Relaxed structures from a DFT study of Ga on Ge's site at the perfect screw dislocation in Ge (Fd-3m)

They can include metastable forms and reference structures, such as a clean host or a free molecule. Learned potentials proposed many of the starting structures, and made any amorphous part.

The defect in the dipole's cell (GaGe575), relaxed in r2SCAN:
576
Lattice="21.2816 -19.7002 2.0054 20.7081 19.7002 -2.014 0 0 16.0607" pbc="T T T"
Ge 30.173 10.248 -1.003
Ge 27.837 9.478 -0.774
Ge 13.867 6.904 -0.659
Ge 13.872 9.363 -0.725
Ge 25.523 6.193 -0.561
Ge 16.188 10.209 -0.583
Ge 23.175 10.286 -0.567
Ge 16.185 12.671 -0.551
Ge 25.487 13.591 -0.607
Ge 18.553 6.14 -0.488
Ge 20.867 6.984 -0.478
Ge 20.856 9.445 -0.523
Ge 23.166 12.749 -0.514
Ge 18.5 13.511 -0.473
Ge 18.586 3.681 -0.342
Ge 18.475 15.971 -0.336
Ge 20.781 16.824 -0.313
Ge 20.718 19.28 -0.055
Ge 14.19 -0.474 0.048
Ge 16.447 0.379 -0.033
Ge 40.81 0.404 0.001
Ge 5.838 0.471 0.085
Ge 30.078 0.522 0.302
Ge 25.76 -3.661 0.41
Ge 14.115 -2.939 0.373
Ge 5.715 2.92 0.373
Ge 36.073 3.633 0.401
Ge 28.076 -2.809 0.547
Ge 33.773 2.75 0.532
Ge 8.048 3.672 0.629
Ge 11.827 -6.298 0.747
Ge 11.836 -3.877 0.668
Ge 8.047 6.151 0.732
Ge 30.466 -6.969 0.867
Ge 31.35 6.966 0.878
Ge 10.361 9.421 1.009
Ge 31.359 9.428 0.952
Ge 9.473 -6.99 1.085
Ge 10.361 6.953 1.091
Ge 32.783 -6.171 1.232
Ge 28.994 6.282 1.221
Ge 12.699 10.19 1.239
Ge 32.771 -3.697 1.302
Ge 28.987 3.864 1.296
Ge 26.677 10.29 1.286
Ge 26.674 12.759 1.347
Ge 7.065 -2.775 1.439
Ge 12.753 2.799 1.404
Ge 15.051 6.108 1.397
Ge 17.361 9.405 1.441
Ge 24.349 9.473 1.423
Ge 15.012 13.487 1.446
Ge 22.041 6.169 1.537
Ge 17.37 6.944 1.493
Ge 24.357 7.011 1.457
Ge 19.678 10.246 1.484
Ge 19.668 12.706 1.529
Ge 21.982 13.548 1.518
Ge 4.75 -3.64 1.563
Ge 35.1 -2.93 1.581
Ge 26.709 2.921 1.591
Ge 15.071 3.645 1.55
Ge 10.755 -0.568 1.675
Ge 19.76 2.858 1.702
Ge 22.066 3.707 1.678
Ge 21.95 16.006 1.664
Ge 34.998 -0.474 1.867
Ge 26.619 0.455 1.919
Ge 17.54 -0.454 2.035
Ge 24.366 -0.398 2
Ge 2.291 0.439 1.987
Ge 12.971 0.37 1.963
Ge 19.841 0.402 1.982
Ge 37.311 0.374 1.989
Ge 6.976 -0.34 2.115
Ge 20.039 -16.84 2.274
Ge 22.344 -15.985 2.296
Ge 22.239 -3.698 2.303
Ge 17.596 -2.913 2.278
Ge 24.544 -2.845 2.346
Ge 22.322 -13.526 2.433
Ge 19.958 -7 2.439
Ge 22.271 -6.157 2.449
Ge 15.288 -3.756 2.383
Ge 37.258 2.825 2.354
Ge 4.545 3.741 2.386
Ge 17.658 -12.762 2.476
Ge 24.636 -12.685 2.509
Ge 17.651 -10.301 2.528
Ge 24.637 -10.223 2.543
Ge 19.968 -9.46 2.483
Ge 15.301 -6.214 2.523
Ge 15.341 -13.604 2.57
Ge 26.96 -6.919 2.617
Ge 10.626 -2.894 2.614
Ge 12.985 -9.5 2.736
Ge 26.953 -9.378 2.684
Ge 12.989 -7.049 2.741
Ge 29.314 -3.645 2.683
Ge 32.55 3.64 2.656
Ge 29.297 -6.12 2.81
Ge 9.202 3.008 2.763
Ge 32.544 6.107 2.806
Ge 30.083 0.604 2.916
Ge 9.104 0.598 3.048
Ge 30.175 10.264 3.018
Ge 33.983 -7.058 3.234
Ge 8.3 -6.131 3.163
Ge 30.194 3.009 3.218
Ge 11.55 6.115 3.17
Ge 8.316 -3.656 3.284
Ge 31.63 -2.889 3.338
Ge 11.553 3.644 3.315
Ge 27.841 7.026 3.289
Ge 13.866 9.397 3.299
Ge 27.842 9.484 3.275
Ge 13.874 6.931 3.365
Ge 16.189 10.217 3.433
Ge 23.171 10.278 3.446
Ge 25.484 13.578 3.396
Ge 18.545 6.133 3.524
Ge 25.521 6.203 3.463
Ge 20.861 6.977 3.534
Ge 20.853 9.438 3.489
Ge 16.18 12.678 3.465
Ge 23.165 12.74 3.497
Ge 18.496 13.518 3.545
Ge 36.278 -3.752 3.584
Ge 3.546 -2.836 3.631
Ge 16.263 2.818 3.617
Ge 25.539 3.743 3.591
Ge 38.587 -2.91 3.694
Ge 23.234 2.894 3.709
Ge 18.575 3.67 3.67
Ge 18.47 15.979 3.684
Ge 20.776 16.827 3.707
Ge 38.542 -0.451 3.938
Ge 27.965 -0.336 3.867
Ge 3.381 -0.392 3.985
Ge 20.999 -0.421 4.023
Ge 16.309 0.37 3.989
Ge 23.278 0.438 3.994
Ge 33.969 0.37 4.004
Ge 40.84 0.402 3.992
Ge 20.699 19.282 3.99
Ge 13.989 -0.489 4.098
Ge 5.639 0.459 4.066
Ge 23.522 -16.807 4.276
Ge 18.862 -16.028 4.318
Ge 18.765 -3.732 4.303
Ge 21.07 -2.878 4.279
Ge 31.746 -0.562 4.282
Ge 18.791 -6.191 4.44
Ge 25.748 -3.638 4.42
Ge 14.113 -2.939 4.388
Ge 5.714 2.923 4.39
Ge 36.066 3.642 4.427
Ge 18.835 -13.566 4.461
Ge 25.81 -13.502 4.52
Ge 21.151 -12.721 4.451
Ge 21.144 -10.259 4.493
Ge 23.463 -9.416 4.535
Ge 16.476 -7.03 4.518
Ge 23.457 -6.953 4.482
Ge 28.064 -2.774 4.535
Ge 14.165 -12.789 4.625
Ge 16.48 -9.49 4.552
Ge 25.777 -6.107 4.579
Ge 11.78 -3.689 4.644
Ge 33.746 2.797 4.571
Ge 28.13 -12.684 4.694
Ge 14.165 -10.333 4.694
Ge 28.131 -10.227 4.708
Ge 11.782 -6.169 4.749
Ge 7.992 3.861 4.684
Ge 8.003 6.281 4.762
Ge 30.468 -6.981 4.888
Ge 31.355 6.95 4.883
Ge 30.46 -9.443 4.964
Ge 10.365 9.432 5.025
Ge 31.356 9.416 4.962
Ge 9.467 -6.969 5.111
Ge 10.357 6.971 5.099
Ge 32.823 -6.293 5.223
Ge 29.036 6.156 5.245
Ge 32.827 -3.871 5.294
Ge 29.042 3.68 5.344
Ge 12.694 10.214 5.28
Ge 26.658 10.318 5.302
Ge 7.076 -2.817 5.42
Ge 15.051 6.09 5.41
Ge 24.342 9.474 5.441
Ge 26.657 12.773 5.369
Ge 12.764 2.761 5.451
Ge 17.369 6.938 5.509
Ge 24.346 7.013 5.475
Ge 17.362 9.402 5.455
Ge 19.681 10.243 5.498
Ge 19.673 12.706 5.54
Ge 15.014 13.489 5.469
Ge 21.99 13.55 5.53
Ge 4.757 -3.661 5.564
Ge 35.109 -2.938 5.596
Ge 26.71 2.922 5.603
Ge 15.081 3.622 5.57
Ge 22.032 6.173 5.552
Ge 9.072 0.551 5.689
Ge 19.752 2.86 5.713
Ge 22.058 3.713 5.69
Ge 21.962 16.012 5.675
Ge 35.18 -0.473 5.925
Ge 26.827 0.471 5.893
Ge 17.534 -0.457 6.002
Ge 6.858 -0.388 5.979
Ge 24.509 -0.387 6.003
Ge 19.815 0.402 5.973
Ge 37.441 0.373 6.005
Ge 12.853 0.325 6.128
Ge 2.29 0.437 6.056
Ge 20.049 -16.843 6.286
Ge 22.353 -15.994 6.307
Ge 22.25 -3.688 6.322
Ge 17.587 -2.913 6.284
Ge 22.329 -13.533 6.447
Ge 15.283 -3.761 6.401
Ge 24.562 -2.836 6.373
Ge 37.276 2.818 6.361
Ge 4.542 3.741 6.4
Ge 17.658 -12.757 6.494
Ge 24.643 -12.691 6.524
Ge 17.652 -10.296 6.545
Ge 19.97 -9.455 6.502
Ge 19.963 -6.994 6.458
Ge 15.3 -6.22 6.53
Ge 22.279 -6.15 6.467
Ge 15.339 -13.597 6.596
Ge 24.636 -10.231 6.558
Ge 26.954 -6.948 6.626
Ge 9.202 2.875 6.63
Ge 12.979 -9.498 6.72
Ge 26.961 -9.414 6.692
Ge 12.979 -7.038 6.706
Ge 29.271 -3.657 6.673
Ge 32.507 3.634 6.708
Ge 29.277 -6.129 6.82
Ge 10.628 -3.021 6.778
Ge 32.522 6.109 6.829
Ge 31.714 -0.612 6.926
Ge 30.173 10.25 7.028
Ge 10.725 -0.612 7.063
Ge 8.279 -6.127 7.19
Ge 31.624 -3.022 7.22
Ge 11.529 6.11 7.176
Ge 33.974 -7.028 7.298
Ge 8.277 -3.657 7.333
Ge 11.512 3.637 7.298
Ge 27.833 7.032 7.253
Ge 13.872 9.362 7.303
Ge 27.836 9.482 7.259
Ge 30.192 2.878 7.37
Ge 13.868 6.904 7.37
Ge 16.188 10.21 7.447
Ge 25.488 13.591 7.425
Ge 18.553 6.141 7.543
Ge 25.521 6.196 7.469
Ge 20.856 9.446 7.508
Ge 23.174 10.287 7.465
Ge 16.185 12.672 7.481
Ge 23.167 12.75 7.517
Ge 36.277 -3.753 7.603
Ge 3.567 -2.84 7.637
Ge 16.282 2.826 7.644
Ge 25.537 3.737 7.609
Ge 20.867 6.984 7.554
Ge 18.501 13.51 7.557
Ge 38.582 -2.909 7.718
Ge 23.229 2.893 7.714
Ge 18.587 3.681 7.69
Ge 18.476 15.97 7.696
Ge 20.782 16.823 7.717
Ge 33.843 0.316 7.88
Ge 38.531 -0.454 8.004
Ge 3.522 -0.392 8.008
Ge 20.981 -0.421 8.01
Ge 27.849 -0.387 8.023
Ge 16.447 0.379 7.999
Ge 23.282 0.434 7.959
Ge 40.813 0.403 8.032
Ge 20.719 19.279 7.976
Ge 14.19 -0.474 8.08
Ge 5.84 0.471 8.115
Ge 23.517 -16.805 8.303
Ge 18.871 -16.024 8.328
Ge 18.758 -3.727 8.314
Ge 21.064 -2.877 8.291
Ge 30.065 0.554 8.304
Ge 25.755 -3.661 8.44
Ge 14.116 -2.939 8.405
Ge 5.716 2.92 8.404
Ge 36.068 3.618 8.43
Ge 18.84 -13.565 8.474
Ge 25.812 -13.5 8.545
Ge 21.154 -12.722 8.461
Ge 21.145 -10.262 8.507
Ge 23.462 -9.42 8.549
Ge 16.467 -7.031 8.535
Ge 23.455 -6.96 8.498
Ge 18.782 -6.189 8.454
Ge 14.147 -12.779 8.644
Ge 16.473 -9.492 8.569
Ge 25.775 -6.124 8.593
Ge 28.073 -2.815 8.588
Ge 33.752 2.752 8.557
Ge 14.146 -10.31 8.707
Ge 11.836 -3.876 8.699
Ge 8.048 3.672 8.659
Ge 28.124 -12.663 8.761
Ge 28.129 -10.209 8.754
Ge 11.827 -6.297 8.778
Ge 8.047 6.151 8.761
Ge 30.464 -6.967 8.9
Ge 31.351 6.965 8.91
Ge 30.465 -9.434 8.981
Ge 10.361 9.422 9.039
Ge 31.358 9.427 8.983
Ge 9.473 -6.988 9.116
Ge 10.361 6.954 9.12
Ge 28.995 6.276 9.245
Ge 32.78 -6.163 9.256
Ge 28.989 3.856 9.324
Ge 12.699 10.191 9.264
Ge 26.677 10.29 9.319
Ge 32.769 -3.684 9.36
Ge 12.753 2.8 9.434
Ge 15.05 6.108 9.428
Ge 26.674 12.759 9.38
Ge 7.065 -2.775 9.47
Ge 17.37 6.944 9.523
Ge 24.357 7.012 9.489
Ge 17.361 9.405 9.472
Ge 24.349 9.473 9.454
Ge 19.678 10.246 9.515
Ge 15.01 13.489 9.476
Ge 21.981 13.547 9.549
Ge 4.75 -3.64 9.595
Ge 35.105 -2.935 9.615
Ge 26.709 2.919 9.618
Ge 15.071 3.645 9.581
Ge 22.041 6.17 9.568
Ge 19.667 12.706 9.56
Ge 10.755 -0.568 9.706
Ge 19.762 2.858 9.733
Ge 22.068 3.707 9.709
Ge 21.95 16.006 9.695
Ge 34.981 -0.486 9.917
Ge 26.639 0.454 9.946
Ge 24.38 -0.398 10.025
Ge 2.292 0.438 10.017
Ge 12.971 0.371 9.995
Ge 19.843 0.402 10.015
Ge 37.301 0.37 10.013
Ge 17.542 -0.454 10.067
Ge 6.976 -0.34 10.146
Ge 20.039 -16.841 10.306
Ge 22.344 -15.986 10.327
Ge 22.24 -3.699 10.333
Ge 17.596 -2.913 10.309
Ge 15.288 -3.756 10.413
Ge 24.546 -2.845 10.38
Ge 37.251 2.819 10.389
Ge 4.544 3.74 10.417
Ge 22.322 -13.526 10.464
Ge 17.654 -12.77 10.506
Ge 24.636 -12.685 10.54
Ge 19.965 -9.464 10.514
Ge 19.957 -7.003 10.469
Ge 22.271 -6.158 10.479
Ge 15.333 -13.612 10.6
Ge 17.648 -10.306 10.559
Ge 24.636 -10.224 10.574
Ge 26.96 -6.92 10.649
Ge 15.301 -6.215 10.554
Ge 10.626 -2.893 10.645
Ge 26.952 -9.378 10.715
Ge 29.32 -3.647 10.723
Ge 32.544 3.63 10.698
Ge 12.985 -9.501 10.767
Ge 12.989 -7.049 10.772
Ge 29.296 -6.121 10.845
Ge 9.202 3.008 10.793
Ge 32.544 6.1 10.837
Ge 30.124 0.58 10.933
Ge 30.176 10.261 11.05
Ge 9.104 0.598 11.079
Ge 8.3 -6.132 11.195
Ge 30.192 2.989 11.242
Ge 11.549 6.116 11.2
Ge 33.982 -7.057 11.26
Ge 8.316 -3.656 11.315
Ge 11.553 3.644 11.345
Ge 27.846 7.016 11.32
Ge 13.864 9.399 11.328
Ge 27.844 9.477 11.304
Ge 31.627 -2.869 11.382
Ge 13.873 6.933 11.394
Ge 25.483 13.578 11.427
Ge 25.523 6.199 11.493
Ge 20.853 9.438 11.52
Ge 16.188 10.218 11.463
Ge 23.171 10.278 11.477
Ge 16.178 12.678 11.496
Ge 23.164 12.739 11.528
Ge 36.275 -3.751 11.625
Ge 16.264 2.819 11.647
Ge 25.543 3.74 11.622
Ge 18.545 6.133 11.555
Ge 20.862 6.977 11.564
Ge 18.493 13.519 11.575
Ge 38.585 -2.911 11.723
Ge 3.545 -2.837 11.662
Ge 23.238 2.893 11.739
Ge 18.575 3.671 11.7
Ge 18.468 15.98 11.715
Ge 20.774 16.827 11.737
Ge 27.987 -0.339 11.891
Ge 38.533 -0.452 11.968
Ge 3.38 -0.392 12.016
Ge 33.931 0.341 12.045
Ge 16.309 0.37 12.02
Ge 23.291 0.436 12.023
Ge 40.834 0.4 12.019
Ge 20.694 19.282 12.019
Ge 13.99 -0.489 12.129
Ge 21.008 -0.422 12.052
Ge 5.638 0.459 12.096
Ge 23.522 -16.808 12.307
Ge 18.857 -16.032 12.348
Ge 18.767 -3.732 12.333
Ge 21.073 -2.879 12.31
Ge 14.113 -2.939 12.418
Ge 31.708 -0.57 12.378
Ge 5.713 2.922 12.421
Ge 18.831 -13.57 12.493
Ge 21.148 -12.724 12.481
Ge 21.142 -10.262 12.524
Ge 16.476 -7.032 12.548
Ge 23.456 -6.955 12.512
Ge 18.791 -6.193 12.47
Ge 25.753 -3.639 12.452
Ge 36.053 3.633 12.462
Ge 25.809 -13.503 12.55
Ge 16.479 -9.493 12.583
Ge 23.461 -9.419 12.566
Ge 25.775 -6.109 12.611
Ge 28.07 -2.779 12.576
Ge 33.736 2.775 12.612
Ge 14.163 -12.793 12.657
Ge 28.129 -12.686 12.724
Ge 14.164 -10.337 12.724
Ge 28.131 -10.229 12.738
Ge 11.78 -3.69 12.675
Ge 7.992 3.86 12.715
Ge 11.782 -6.17 12.78
Ge 8.002 6.28 12.793
Ge 30.468 -6.984 12.922
Ge 31.358 6.942 12.916
Ge 30.458 -9.444 12.994
Ge 31.356 9.411 12.993
Ge 9.467 -6.971 13.142
Ge 10.356 6.969 13.13
Ge 10.365 9.43 13.056
Ge 32.826 -6.299 13.25
Ge 32.823 -3.885 13.328
Ge 29.041 6.141 13.275
Ge 12.694 10.213 13.312
Ge 26.659 10.313 13.331
Ge 29.05 3.661 13.384
Ge 15.049 6.092 13.44
Ge 26.657 12.77 13.398
Ge 7.075 -2.817 13.451
Ge 12.764 2.76 13.481
Ge 17.369 6.938 13.539
Ge 24.348 7.01 13.505
Ge 17.361 9.402 13.485
Ge 24.343 9.471 13.47
Ge 19.68 10.244 13.528
Ge 15.012 13.489 13.5
Ge 4.756 -3.661 13.595
Ge 35.098 -2.931 13.631
Ge 26.713 2.917 13.634
Ge 15.08 3.623 13.6
Ge 22.033 6.172 13.582
Ge 19.671 12.707 13.57
Ge 21.989 13.551 13.56
Ge 9.072 0.551 13.72
Ge 19.754 2.859 13.743
Ge 22.06 3.712 13.72
Ge 21.96 16.013 13.705
Ge 26.844 0.468 13.926
Ge 17.536 -0.457 14.031
Ge 35.162 -0.464 13.979
Ge 6.857 -0.389 14.01
Ge 24.522 -0.389 14.033
Ge 19.819 0.402 14.001
Ge 37.428 0.369 14.032
Ge 2.287 0.436 14.086
Ge 12.853 0.325 14.158
Ge 20.044 -16.846 14.316
Ge 22.35 -15.997 14.337
Ge 17.588 -2.913 14.314
Ge 15.283 -3.762 14.431
Ge 22.252 -3.688 14.352
Ge 24.565 -2.838 14.404
Ge 37.273 2.816 14.394
Ge 4.541 3.74 14.43
Ge 22.327 -13.536 14.477
Ge 17.654 -12.761 14.525
Ge 19.969 -9.457 14.532
Ge 19.963 -6.996 14.488
Ge 22.279 -6.151 14.497
Ge 15.336 -13.605 14.629
Ge 24.64 -12.694 14.554
Ge 17.651 -10.299 14.576
Ge 24.633 -10.236 14.588
Ge 15.3 -6.221 14.56
Ge 26.956 -9.421 14.723
Ge 12.979 -7.04 14.736
Ge 26.951 -6.957 14.656
Ge 29.288 -3.669 14.707
Ge 9.202 2.875 14.661
Ge 12.978 -9.501 14.75
Ge 10.627 -3.022 14.808
Ge 32.499 3.619 14.754
Ge 29.269 -6.135 14.852
Ge 32.523 6.096 14.863
Ga 31.711 -0.619 14.993
Ge 10.725 -0.612 15.093
Ge 8.279 -6.128 15.22
Ge 31.63 -3.01 15.239
Ge 11.529 6.11 15.207
Ge 33.973 -7.031 15.329
Ge 11.512 3.636 15.328
Ge 27.836 7.026 15.282
Ge 8.276 -3.658 15.363
Ge 30.182 2.852 15.422
Ge 36.273 -3.752 15.631
Ge 25.538 3.734 15.64
Ge 38.578 -2.907 15.75
Ge 3.566 -2.84 15.667
Ge 16.281 2.826 15.674
Ge 23.229 2.892 15.745
Ge 33.812 0.317 15.939
Ge 38.528 -0.452 16.03
Ge 3.52 -0.391 16.038
Ge 20.983 -0.422 16.039
Ge 23.284 0.432 15.986
Ge 27.851 -0.37 16.073
Ge 23.515 -16.806 16.333
Ge 18.758 -3.727 16.344
Ge 21.064 -2.878 16.32
Ge 18.867 -16.025 16.358
Ge 18.84 -13.566 16.505
Ge 21.153 -12.722 16.491
Ge 21.145 -10.263 16.537
Ge 23.455 -6.96 16.529
Ge 18.782 -6.189 16.484
Ge 25.811 -13.502 16.575
Ge 16.472 -9.493 16.599
Ge 23.462 -9.421 16.579
Ge 16.467 -7.031 16.565
Ge 25.774 -6.125 16.621
Ge 14.146 -12.782 16.676
Ge 14.146 -10.312 16.737
Ge 28.123 -12.665 16.792
Ge 28.128 -10.212 16.784
Ge 30.464 -9.436 17.012
